Relaxed structures: P63/mmc CuScO2(11-22) on Fd-3m Si(110)

1 cell of CuScO2(11-22) on 3 of Si(110), with [1-100] along [001]; the film is strained by −2.4% and −2.5% in the plane and +2.5% along its normal. The learned potential PET-MAD placed the film on the substrate, for up to three pairs of terminations. DFT then relaxed up to 6 Å on each side of the interface, with the rest of the substrate held and the rest of the film rigid, and the same atoms of each slab alone.

The interface (24 Cu, 6 H, 48 O, 24 Sc and 72 Si atoms), relaxed in r2SCAN+rVV10:
174
Lattice="0 5.431 0 -11.5209 0 0 0 0 56" pbc="T T F"
H -11.513 2.223 7.181
H -7.673 2.223 7.181
H -3.832 2.223 7.181
H -9.589 4.58 7.181
H -5.749 4.58 7.181
H -1.909 4.58 7.181
Si -9.593 0.02 8.396
Si -5.753 0.02 8.396
Si -1.913 0.02 8.396
Si -11.513 1.355 8.398
Si -7.672 1.355 8.398
Si -3.832 1.355 8.398
Si -11.515 2.723 10.297
Si -7.675 2.723 10.297
Si -3.834 2.723 10.297
Si -9.594 4.077 10.296
Si -5.754 4.077 10.296
Si -1.914 4.077 10.296
Si -9.599 0.004 12.211
Si -5.758 0.004 12.211
Si -1.918 0.004 12.211
Si -11.517 1.359 12.209
Si -7.677 1.359 12.209
Si -3.836 1.359 12.209
Si -7.681 2.716 14.124
Si -3.84 2.716 14.124
Si 0 2.716 14.124
Si -9.601 4.073 14.124
Si -5.76 4.073 14.124
Si -1.92 4.073 14.124
Si -9.601 0 16.044
Si -5.76 0 16.044
Si -1.92 0 16.044
Si -7.681 1.358 16.044
Si -3.84 1.358 16.044
Si 0 1.358 16.044
Si -7.681 2.716 17.964
Si -3.84 2.716 17.964
Si 0 2.716 17.964
Si -9.601 4.073 17.964
Si -5.76 4.073 17.964
Si -1.92 4.073 17.964
Si -9.601 0 19.884
Si -5.76 0 19.884
Si -1.92 0 19.884
Si -7.681 1.358 19.884
Si -3.84 1.358 19.884
Si 0 1.358 19.884
Si -7.681 2.716 21.805
Si -3.84 2.716 21.805
Si 0 2.716 21.805
Si -9.601 4.073 21.805
Si -5.76 4.073 21.805
Si -1.92 4.073 21.805
Si -9.601 0 23.725
Si -5.76 0 23.725
Si -1.92 0 23.725
Si -7.681 1.358 23.725
Si -3.84 1.358 23.725
Si 0 1.358 23.725
Si -7.657 2.72 25.648
Si -0.01 2.724 25.603
Si -9.589 4.043 25.628
Si -1.924 4.082 25.639
Si -3.826 2.705 25.702
Si -5.737 4.083 25.666
Si -5.728 0.076 27.549
Si -11.507 1.359 27.488
Si -9.63 5.42 27.516
Si -7.698 1.319 27.57
Si -1.919 5.41 27.578
Si -3.788 1.401 27.699
Si -7.598 2.974 29.19
Si -11.439 2.619 29.441
Si -1.815 3.947 29.419
Si -5.595 4.081 29.404
Si -9.548 4.206 29.524
Si -3.786 2.488 29.873
Cu -1.009 0.71 30.277
O -3.037 1.227 30.793
O -9.242 5.199 30.823
Cu -6.629 3.18 31.335
Cu -0.716 4.003 31.435
Sc -3.605 4.76 31.429
Sc -9.729 1.719 31.526
O -4.566 2.891 31.544
O -10.677 3.291 32.256
O -8.057 2.6 32.508
O -2.282 3.783 32.69
Sc -3.246 2.008 32.91
Sc -9.162 4.374 32.897
O -4.192 0.16 33.177
O -9.936 0.803 33.3
Cu -5.894 5.403 33.727
Cu -0.135 0.923 33.815
O -1.876 1.046 34.206
O -7.617 5.313 34.19
Sc -8.454 1.762 34.446
Sc -2.779 4.631 34.486
O -3.793 2.818 34.727
O -9.515 3.528 34.784
Cu -5.471 2.792 35.346
Cu -11.23 3.573 35.344
O -7.187 2.696 35.831
O -1.447 3.696 35.816
Sc -8.211 4.522 36.047
Sc -2.437 1.874 36.058
O -3.406 0.048 36.307
O -9.158 0.927 36.28
Cu -5.131 0.028 36.834
Cu -10.892 0.949 36.834
O -6.845 0.011 37.372
O -1.085 0.952 37.371
Sc -7.797 1.836 37.63
Sc -2.037 4.555 37.628
O -2.991 2.726 37.886
O -8.751 3.66 37.887
Cu -4.706 2.744 38.419
Cu -10.466 3.664 38.419
O -6.42 2.727 38.957
O -0.66 3.667 38.956
Sc -1.612 1.84 39.213
Sc -7.372 4.552 39.215
O -2.566 0.01 39.471
O -8.326 0.945 39.472
Cu -4.281 0.028 40.004
Cu -10.041 0.949 40.004
O -5.995 0.011 40.542
O -0.235 0.952 40.541
Sc -6.947 1.836 40.8
Sc -1.187 4.555 40.798
O -2.141 2.726 41.056
O -7.901 3.66 41.057
Cu -3.856 2.744 41.589
Cu -9.616 3.664 41.589
O -5.57 2.727 42.127
O -11.331 3.667 42.126
Sc -0.761 1.84 42.383
Sc -6.521 4.552 42.385
O -1.715 0.01 42.641
O -7.475 0.945 42.642
Cu -3.431 0.028 43.174
Cu -9.191 0.949 43.174
O -5.144 0.011 43.712
O -10.905 0.952 43.711
Sc -6.115 1.843 43.989
Sc -0.344 4.548 43.956
O -1.367 2.734 44.18
O -7.133 3.661 44.183
Cu -3.086 2.777 44.757
Cu -8.839 3.654 44.795
O -4.795 2.744 45.322
O -10.568 3.661 45.333
Sc -0.02 1.839 45.477
Sc -5.792 4.549 45.506
O -1.012 0.023 45.711
O -6.746 0.945 45.755
Cu -2.787 5.349 46.092
Cu -8.472 0.954 46.283
O -4.416 0.005 46.905
O -10.197 0.94 46.879
Sc -11.211 4.557 47.215
Sc -5.447 1.829 47.297
O -0.702 2.729 47.313
O -6.502 3.661 47.294
Cu -8.263 3.627 47.723
Cu -2.443 2.894 47.848
Cu -2.227 0.462 48.318
O -9.916 3.558 48.442
Sc -10.879 1.826 48.521
O -4.112 2.921 48.471
Sc -5.276 4.589 48.582
O -0.463 0.182 48.829
O -6.122 0.833 48.828

The strained slab of P63/mmc CuScO2(11-22) alone (24 Cu, 48 O and 24 Sc atoms), relaxed in r2SCAN+rVV10:
96
Lattice="0 5.431 0 -11.5209 0 0 0 0 30.72" pbc="T T F"
O -8.102 0.1 6.511
O -1.989 0.728 6.713
Sc -8.912 1.802 6.728
O -10.096 3.427 6.874
Sc -3.211 4.566 6.869
O -4.237 2.852 6.952
Cu -0.205 0.747 7.275
Cu -5.922 2.778 7.636
Cu -0.225 3.528 7.551
Sc -8.799 4.544 8.032
O -7.707 2.707 8.052
O -1.95 3.656 8.133
Sc -2.954 1.831 8.187
O -9.946 0.921 8.34
O -4.025 0.023 8.455
Cu -5.762 0.011 9.061
O -7.511 0.012 9.584
Cu -11.399 1.053 9.581
O -1.715 0.926 9.738
Sc -8.464 1.836 9.828
Sc -2.716 4.556 9.905
O -3.7 2.73 10.037
O -9.47 3.635 10.019
Cu -5.433 2.731 10.555
Cu -11.177 3.591 10.606
O -7.145 2.717 11.168
O -1.369 3.65 11.21
Sc -2.429 1.845 11.431
Sc -8.153 4.542 11.369
O -9.131 0.946 11.634
O -3.374 5.424 11.678
Cu -5.093 0.026 12.199
Cu -10.853 0.947 12.2
O -6.807 0.009 12.737
O -1.047 0.95 12.736
Sc -7.759 1.834 12.995
Sc -1.999 4.553 12.993
O -2.953 2.724 13.251
O -8.713 3.658 13.252
Cu -4.668 2.742 13.784
Cu -10.428 3.662 13.785
O -6.382 2.724 14.322
O -0.622 3.665 14.322
Sc -1.573 1.838 14.578
Sc -7.334 4.55 14.58
O -2.527 0.008 14.836
O -8.287 0.943 14.838
Cu -4.243 0.026 15.369
Cu -10.003 0.947 15.37
O -5.957 0.009 15.907
O -0.197 0.95 15.907
Sc -6.908 1.834 16.165
Sc -1.148 4.553 16.163
O -2.102 2.724 16.421
O -7.862 3.658 16.423
Cu -3.818 2.742 16.954
Cu -9.578 3.662 16.955
O -5.531 2.724 17.492
O -11.292 3.665 17.492
Sc -0.723 1.838 17.748
Sc -6.483 4.55 17.75
O -1.677 0.008 18.006
O -7.437 0.943 18.008
Cu -3.392 0.026 18.539
Cu -9.152 0.947 18.54
O -5.106 0.009 19.077
O -10.867 0.95 19.077
Sc -0.306 4.546 19.321
Sc -6.077 1.841 19.355
O -1.328 2.732 19.546
O -7.095 3.659 19.548
Cu -3.048 2.775 20.122
Cu -8.801 3.651 20.16
O -4.757 2.742 20.688
O -10.53 3.659 20.699
Sc -11.502 1.837 20.843
Sc -5.754 4.547 20.872
O -0.974 0.021 21.076
O -6.708 0.943 21.12
Cu -2.748 5.347 21.458
Cu -8.434 0.951 21.649
O -10.158 0.938 22.244
O -4.378 0.003 22.27
Sc -11.173 4.555 22.58
Sc -5.409 1.827 22.662
O -0.664 2.727 22.678
O -6.464 3.659 22.659
Cu -8.225 3.625 23.088
Cu -2.405 2.892 23.213
Cu -2.189 0.46 23.683
O -4.073 2.919 23.837
O -9.878 3.556 23.807
Sc -10.841 1.824 23.886
Sc -5.237 4.587 23.947
O -0.424 0.18 24.194
O -6.084 0.831 24.193

The interface (24 Cu, 6 H, 48 O, 24 Sc and 72 Si atoms), relaxed in r2SCAN+rVV10:
174
Lattice="0 5.431 0 -11.5209 0 0 0 0 57.6" pbc="T T F"
H -11.513 2.223 7.257
H -7.673 2.223 7.257
H -3.832 2.223 7.257
H -9.589 4.58 7.257
H -5.749 4.58 7.257
H -1.909 4.58 7.257
Si -9.593 0.02 8.472
Si -5.753 0.02 8.472
Si -1.913 0.02 8.472
Si -11.513 1.355 8.473
Si -7.672 1.355 8.473
Si -3.832 1.355 8.473
Si -11.515 2.723 10.373
Si -7.675 2.723 10.373
Si -3.834 2.723 10.373
Si -9.594 4.077 10.371
Si -5.754 4.077 10.371
Si -1.914 4.077 10.371
Si -9.599 0.004 12.287
Si -5.758 0.004 12.287
Si -1.918 0.004 12.287
Si -11.517 1.359 12.285
Si -7.677 1.359 12.285
Si -3.836 1.359 12.285
Si -7.681 2.716 14.2
Si -3.84 2.716 14.2
Si 0 2.716 14.2
Si -9.601 4.073 14.2
Si -5.76 4.073 14.2
Si -1.92 4.073 14.2
Si -9.601 0 16.12
Si -5.76 0 16.12
Si -1.92 0 16.12
Si -7.681 1.358 16.12
Si -3.84 1.358 16.12
Si 0 1.358 16.12
Si -7.681 2.716 18.04
Si -3.84 2.716 18.04
Si 0 2.716 18.04
Si -9.601 4.073 18.04
Si -5.76 4.073 18.04
Si -1.92 4.073 18.04
Si -9.601 0 19.96
Si -5.76 0 19.96
Si -1.92 0 19.96
Si -7.681 1.358 19.96
Si -3.84 1.358 19.96
Si 0 1.358 19.96
Si -7.681 2.716 21.881
Si -3.84 2.716 21.881
Si 0 2.716 21.881
Si -9.601 4.073 21.881
Si -5.76 4.073 21.881
Si -1.92 4.073 21.881
Si -9.601 0 23.801
Si -5.76 0 23.801
Si -1.92 0 23.801
Si -7.681 1.358 23.801
Si -3.84 1.358 23.801
Si 0 1.358 23.801
Si -3.861 2.721 25.703
Si -5.799 4.042 25.679
Si -1.914 4.051 25.702
Si -11.496 2.716 25.751
Si -7.713 2.692 25.764
Si -9.604 4.109 25.754
Si -1.93 0.094 27.557
Si -3.937 1.302 27.569
Si -5.83 5.344 27.603
Si -11.518 1.401 27.714
Si -7.681 1.355 27.732
Si -9.599 5.408 27.738
Si -1.846 3.771 29.011
Si -3.89 2.712 29.434
Si -5.761 4.123 29.599
Si -9.555 4.046 29.651
Si -11.494 2.645 29.774
Si -7.614 2.632 29.753
Cu -4.929 0.426 30.705
O -3.664 1.845 30.847
O -7.462 1.73 31.151
Cu -10.563 3.61 31.705
Sc -1.999 2.651 31.81
Sc -7.834 5.176 31.823
O -2.786 4.406 32.087
O -8.877 3.697 32.626
Cu -4.526 4.394 32.631
O -6.308 4.313 33.013
O -0.462 3.43 33.059
Sc -7.433 2.577 33.297
O -2.339 1.594 33.529
Sc -1.536 5.126 33.481
O -8.16 0.707 33.616
Cu -4.09 1.586 34.086
Cu -9.84 0.602 34.255
O -5.822 1.65 34.594
O -0.064 0.605 34.669
Sc -0.888 2.47 34.859
Sc -6.738 5.235 34.868
O -7.74 3.427 35.204
O -1.994 4.232 35.199
Cu -3.721 4.276 35.681
Cu -9.435 3.453 35.788
O -5.416 4.334 36.238
O -11.167 3.385 36.255
Sc -6.389 2.494 36.446
Sc -0.65 5.202 36.517
O -7.369 0.673 36.707
O -1.61 1.606 36.694
Cu -9.094 0.678 37.256
Cu -3.333 1.599 37.257
O -10.808 0.661 37.794
O -5.048 1.602 37.794
Sc -0.238 2.486 38.052
Sc -5.999 5.205 38.05
O -6.953 3.376 38.308
O -1.192 4.311 38.31
Cu -8.668 3.394 38.841
Cu -2.908 4.314 38.842
O -10.382 3.377 39.379
O -4.622 4.317 39.379
Sc -5.574 2.49 39.635
Sc -11.334 5.202 39.637
O -6.528 0.66 39.893
O -0.767 1.595 39.895
Cu -8.243 0.678 40.426
Cu -2.482 1.599 40.427
O -9.957 0.661 40.964
O -4.197 1.602 40.964
Sc -10.909 2.486 41.222
Sc -5.149 5.205 41.22
O -6.103 3.376 41.478
O -0.342 4.311 41.48
Cu -7.818 3.394 42.011
Cu -2.057 4.314 42.012
O -9.532 3.377 42.549
O -3.772 4.317 42.549
Sc -4.724 2.49 42.805
Sc -10.484 5.202 42.807
O -5.678 0.66 43.063
O -11.438 1.595 43.065
Cu -7.393 0.678 43.596
Cu -1.632 1.599 43.597
O -9.107 0.661 44.134
O -3.347 1.602 44.134
Sc -10.09 2.492 44.338
Sc -4.311 5.204 44.404
O -5.291 3.377 44.613
O -11.085 4.311 44.609
Cu -7.01 3.413 45.113
Cu -1.27 4.293 45.204
O -8.727 3.441 45.65
O -2.989 4.301 45.748
Sc -3.956 2.477 45.931
Sc -9.786 5.229 45.966
O -4.925 0.658 46.2
O -10.668 1.634 46.181
Cu -0.869 1.634 46.704
Cu -6.633 0.702 46.792
O -8.39 0.655 47.295
O -2.575 1.57 47.285
Sc -9.183 2.556 47.376
Sc -3.572 5.188 47.661
O -4.561 3.344 47.788
O -10.272 4.284 47.8
Cu -0.521 4.216 48.146
Cu -6.274 3.152 48.367
O -8.011 3.19 48.816
O -2.189 4.169 48.798
Sc -3.206 2.467 48.961
Sc -8.575 5.043 49.084
O -4.16 0.776 49.331
Cu -5.927 0.681 49.743
O -7.582 0.491 50.36

The strained slab of P63/mmc CuScO2(11-22) alone (24 Cu, 48 O and 24 Sc atoms), relaxed in r2SCAN+rVV10:
96
Lattice="0 5.431 0 -11.5209 0 0 0 0 33.6" pbc="T T F"
O -3.16 1.796 6.871
Cu -4.816 1.616 7.492
O -6.578 1.503 7.902
Sc -2.203 2.692 8.151
Sc -7.552 5.26 8.263
O -8.563 3.555 8.432
O -2.762 4.55 8.412
Cu -4.481 4.582 8.91
Cu -10.237 3.526 9.062
O -0.482 3.458 9.413
O -6.203 4.39 9.447
Sc -7.172 2.536 9.554
O -8.183 0.727 9.939
O -2.362 1.651 9.942
Sc -1.585 5.177 9.853
Cu -4.125 1.592 10.424
Cu -9.88 0.65 10.543
O -5.832 1.64 11.027
O -0.084 0.648 11.051
Sc -0.94 2.504 11.243
Sc -6.804 5.253 11.29
O -7.774 3.427 11.477
O -2.034 4.275 11.578
Cu -9.488 3.444 12.022
Cu -3.75 4.313 12.115
O -11.189 3.419 12.63
O -5.469 4.354 12.623
Sc -6.456 2.528 12.823
Sc -0.682 5.234 12.889
O -7.421 0.701 13.093
O -1.65 1.638 13.075
Cu -9.139 0.713 13.635
Cu -3.378 1.633 13.636
O -10.853 0.696 14.173
O -5.093 1.637 14.173
Sc -0.284 2.521 14.431
Sc -6.045 5.24 14.429
O -6.999 3.41 14.687
O -1.238 4.345 14.689
Cu -8.714 3.429 15.22
Cu -2.953 4.349 15.221
O -10.428 3.411 15.758
O -4.668 4.352 15.758
Sc -5.619 2.525 16.014
Sc -11.38 5.236 16.016
O -6.573 0.695 16.272
O -0.813 1.63 16.274
Cu -8.289 0.713 16.805
Cu -2.528 1.633 16.806
O -10.002 0.696 17.343
O -4.243 1.637 17.343
Sc -10.954 2.521 17.601
Sc -5.194 5.24 17.599
O -6.148 3.41 17.857
O -0.387 4.345 17.859
Cu -7.863 3.429 18.39
Cu -2.103 4.349 18.391
O -9.577 3.411 18.928
O -3.817 4.352 18.928
Sc -4.769 2.525 19.184
Sc -10.529 5.236 19.186
O -5.723 0.695 19.442
O -11.483 1.63 19.444
Cu -7.438 0.713 19.975
Cu -1.677 1.633 19.976
O -9.152 0.696 20.513
O -3.392 1.637 20.513
Sc -10.135 2.527 20.717
Sc -4.356 5.238 20.782
O -5.336 3.411 20.992
O -11.13 4.346 20.988
Cu -7.055 3.448 21.492
Cu -1.316 4.328 21.583
O -8.772 3.476 22.029
O -3.034 4.335 22.127
Sc -4.001 2.512 22.31
Sc -9.831 5.263 22.345
O -4.97 0.693 22.579
O -10.713 1.669 22.56
Cu -0.915 1.669 23.083
Cu -6.679 0.736 23.171
O -8.435 0.689 23.674
O -2.62 1.605 23.664
Sc -9.228 2.59 23.755
Sc -3.617 5.222 24.04
O -4.606 3.379 24.167
O -10.318 4.318 24.179
Cu -0.566 4.251 24.525
Cu -6.319 3.186 24.746
O -8.056 3.224 25.195
O -2.234 4.203 25.177
Sc -3.251 2.502 25.34
Sc -8.62 5.078 25.463
O -4.205 0.811 25.71
Cu -5.973 0.716 26.122
O -7.628 0.525 26.739

The interface (24 Cu, 6 H, 48 O, 24 Sc and 72 Si atoms), relaxed in r2SCAN+rVV10:
174
Lattice="0 5.431 0 -11.5209 0 0 0 0 56" pbc="T T F"
H -11.513 2.223 6.57
H -7.673 2.223 6.57
H -3.832 2.223 6.57
H -9.589 4.58 6.57
H -5.749 4.58 6.57
H -1.909 4.58 6.57
Si -9.593 0.02 7.785
Si -5.753 0.02 7.785
Si -1.913 0.02 7.785
Si -11.513 1.355 7.787
Si -7.672 1.355 7.787
Si -3.832 1.355 7.787
Si -11.515 2.723 9.686
Si -7.675 2.723 9.686
Si -3.834 2.723 9.686
Si -9.594 4.077 9.685
Si -5.754 4.077 9.685
Si -1.914 4.077 9.685
Si -9.599 0.004 11.6
Si -5.758 0.004 11.6
Si -1.918 0.004 11.6
Si -11.517 1.359 11.598
Si -7.677 1.359 11.598
Si -3.836 1.359 11.598
Si -7.681 2.716 13.513
Si -3.84 2.716 13.513
Si 0 2.716 13.513
Si -9.601 4.073 13.513
Si -5.76 4.073 13.513
Si -1.92 4.073 13.513
Si -9.601 0 15.433
Si -5.76 0 15.433
Si -1.92 0 15.433
Si -7.681 1.358 15.433
Si -3.84 1.358 15.433
Si 0 1.358 15.433
Si -7.681 2.716 17.353
Si -3.84 2.716 17.353
Si 0 2.716 17.353
Si -9.601 4.073 17.353
Si -5.76 4.073 17.353
Si -1.92 4.073 17.353
Si -9.601 0 19.274
Si -5.76 0 19.274
Si -1.92 0 19.274
Si -7.681 1.358 19.274
Si -3.84 1.358 19.274
Si 0 1.358 19.274
Si -7.681 2.716 21.194
Si -3.84 2.716 21.194
Si 0 2.716 21.194
Si -9.601 4.073 21.194
Si -5.76 4.073 21.194
Si -1.92 4.073 21.194
Si -9.601 0 23.114
Si -5.76 0 23.114
Si -1.92 0 23.114
Si -7.681 1.358 23.114
Si -3.84 1.358 23.114
Si 0 1.358 23.114
Si -3.838 2.697 25.043
Si -0.011 2.739 25.027
Si -9.577 4.072 25.048
Si -5.742 4.077 25.039
Si -1.937 4.059 24.998
Si -7.649 2.697 25.074
Si -9.61 0.115 26.906
Si -0.077 1.34 26.904
Si -1.954 5.395 26.939
Si -7.595 1.35 27.033
Si -3.829 1.379 26.989
Si -5.684 5.381 26.991
Si -1.933 3.67 28.525
Si -9.65 4.02 28.638
Si -7.522 3.004 28.743
Si -11.405 2.499 28.942
Si -5.47 4.132 28.972
Si -3.786 2.413 29.137
O -9.775 4.624 30.214
O -7.893 2.504 30.305
Sc -9.296 1.107 30.509
Cu -1.014 3.679 30.622
Cu -6.273 5.248 30.716
O -7.823 0.221 31.721
O -1.931 4.846 31.687
Sc -3.056 1.109 31.837
Sc -8.64 3.792 31.88
O -9.804 2.038 32.171
O -4.04 2.802 32.218
Cu -0.013 2.074 32.676
Cu -5.718 2.91 32.781
O -1.727 1.977 33.164
O -7.454 2.906 33.284
Sc -2.709 3.831 33.323
Sc -8.425 1.077 33.502
O -3.709 0.218 33.583
O -9.461 4.683 33.613
Cu -5.401 0.182 34.217
Cu -11.163 4.689 34.248
O -7.115 0.176 34.81
O -1.364 4.724 34.789
Sc -2.389 1.099 35.006
Sc -8.162 3.808 35.051
O -3.326 2.938 35.236
O -9.106 1.966 35.263
Cu -10.828 1.987 35.793
Cu -5.057 2.924 35.756
O -1.023 1.988 36.334
O -6.784 2.929 36.333
Sc -7.736 1.101 36.59
Sc -1.975 3.813 36.592
O -2.929 0.206 36.849
O -8.69 4.702 36.848
Cu -4.644 0.21 37.381
Cu -10.405 4.721 37.381
O -6.359 0.213 37.918
O -0.598 4.703 37.919
Sc -1.55 1.098 38.176
Sc -7.311 3.817 38.175
O -8.264 1.987 38.433
O -2.504 2.922 38.434
Cu -9.98 2.005 38.966
Cu -4.219 2.925 38.966
O -0.173 1.988 39.504
O -5.934 2.929 39.503
Sc -6.885 1.101 39.76
Sc -1.125 3.813 39.761
O -2.078 0.206 40.019
O -7.839 4.702 40.018
Cu -3.794 0.21 40.551
Cu -9.555 4.721 40.551
O -5.509 0.213 41.088
O -11.269 4.703 41.089
Sc -0.699 1.098 41.346
Sc -6.46 3.817 41.345
O -7.414 1.987 41.603
O -1.653 2.922 41.604
Cu -9.129 2.005 42.136
Cu -3.369 2.925 42.136
O -10.843 1.988 42.674
O -5.083 2.929 42.673
Sc -6.035 1.101 42.93
Sc -0.274 3.813 42.931
O -1.228 0.206 43.189
O -6.989 4.702 43.188
Cu -2.955 0.173 43.735
Cu -8.712 4.692 43.732
O -4.678 0.206 44.287
O -10.432 4.688 44.258
Sc -11.373 1.09 44.527
Sc -5.674 3.814 44.473
O -6.622 1.987 44.748
O -0.891 2.909 44.698
Cu -2.634 3.011 45.136
Cu -8.344 2.01 45.332
O -10.079 1.989 45.845
O -4.292 2.93 45.854
Sc -11.043 3.802 46.06
Sc -5.278 1.095 46.182
O -0.535 0.186 46.281
O -6.293 4.705 46.318
Cu -2.259 0.008 46.789
Cu -8.029 4.639 46.855
Cu -2.001 2.322 47.336
O -3.937 0.076 47.412
O -9.749 4.679 47.418
Sc -4.978 3.814 47.531
O -5.921 2.103 47.842
Sc -10.672 1.083 47.854
O -0.315 2.907 47.857
Cu -7.682 2.165 48.245
O -9.35 2.22 48.911
Sc -10.561 3.835 49.107
O -11.314 0.112 49.41

The strained slab of P63/mmc CuScO2(11-22) alone (24 Cu, 48 O and 24 Sc atoms), relaxed in r2SCAN+rVV10:
96
Lattice="0 5.431 0 -11.5209 0 0 0 0 33.6" pbc="T T F"
O -8.218 2.844 7.136
Sc -8.945 1.122 7.438
O -10.177 4.965 7.647
Cu -0.325 4.902 8.292
O -7.686 0.192 8.684
Sc -8.859 3.809 8.694
O -2.078 4.813 8.71
Sc -2.975 1.106 9.033
O -9.761 1.972 9.136
O -4.044 2.778 9.173
Cu -6.014 5.061 9.24
Cu -11.466 1.905 9.734
Cu -5.721 2.754 9.777
O -1.681 1.988 10.259
O -7.447 2.907 10.272
Sc -2.695 3.816 10.378
Sc -8.461 1.093 10.486
O -3.69 0.219 10.704
O -9.432 4.715 10.708
Cu -11.165 4.743 11.221
Cu -5.346 0.287 11.421
O -1.362 4.707 11.81
O -7.088 0.202 11.862
Sc -8.135 3.813 12.029
Sc -2.318 1.102 12.092
O -9.076 1.977 12.295
O -3.314 2.926 12.278
Cu -10.796 1.98 12.828
Cu -5.034 2.887 12.827
O -0.999 1.993 13.376
O -6.76 2.934 13.375
Sc -7.711 1.106 13.631
Sc -1.95 3.818 13.633
O -2.904 0.211 13.891
O -8.665 4.708 13.889
Cu -4.62 0.215 14.423
Cu -10.38 4.726 14.422
O -6.334 0.218 14.96
O -0.573 4.709 14.96
Sc -1.525 1.103 15.218
Sc -7.286 3.822 15.216
O -8.24 1.992 15.475
O -2.479 2.927 15.476
Cu -9.955 2.01 16.007
Cu -4.194 2.931 16.008
O -0.148 1.993 16.546
O -5.909 2.934 16.545
Sc -6.861 1.106 16.801
Sc -1.1 3.818 16.803
O -2.054 0.211 17.061
O -7.815 4.708 17.059
Cu -3.769 0.215 17.593
Cu -9.53 4.726 17.592
O -5.484 0.218 18.13
O -11.244 4.709 18.131
Sc -0.675 1.103 18.388
Sc -6.435 3.822 18.386
O -7.389 1.992 18.645
O -1.628 2.927 18.646
Cu -9.105 2.01 19.177
Cu -3.344 2.931 19.178
O -10.819 1.993 19.716
O -5.059 2.934 19.715
Sc -6.01 1.106 19.971
Sc -0.249 3.818 19.973
O -1.203 0.211 20.231
O -6.964 4.708 20.23
Cu -2.93 0.178 20.776
Cu -8.687 4.697 20.773
O -4.653 0.211 21.328
O -10.407 4.693 21.299
Sc -5.649 3.819 21.515
Sc -11.348 1.095 21.569
O -0.866 2.914 21.74
O -6.598 1.992 21.79
Cu -2.61 3.017 22.177
Cu -8.319 2.015 22.374
O -10.055 1.994 22.887
O -4.267 2.935 22.896
Sc -11.018 3.807 23.102
Sc -5.253 1.1 23.224
O -0.51 0.191 23.323
O -6.268 4.71 23.36
Cu -2.234 0.013 23.83
Cu -8.005 4.644 23.897
Cu -1.976 2.328 24.378
O -3.912 0.081 24.454
O -9.724 4.684 24.46
Sc -4.954 3.819 24.573
Sc -10.648 1.089 24.896
O -5.896 2.108 24.884
O -0.29 2.912 24.899
Cu -7.658 2.17 25.287
O -9.325 2.226 25.953
Sc -10.536 3.84 26.149
O -11.289 0.117 26.452
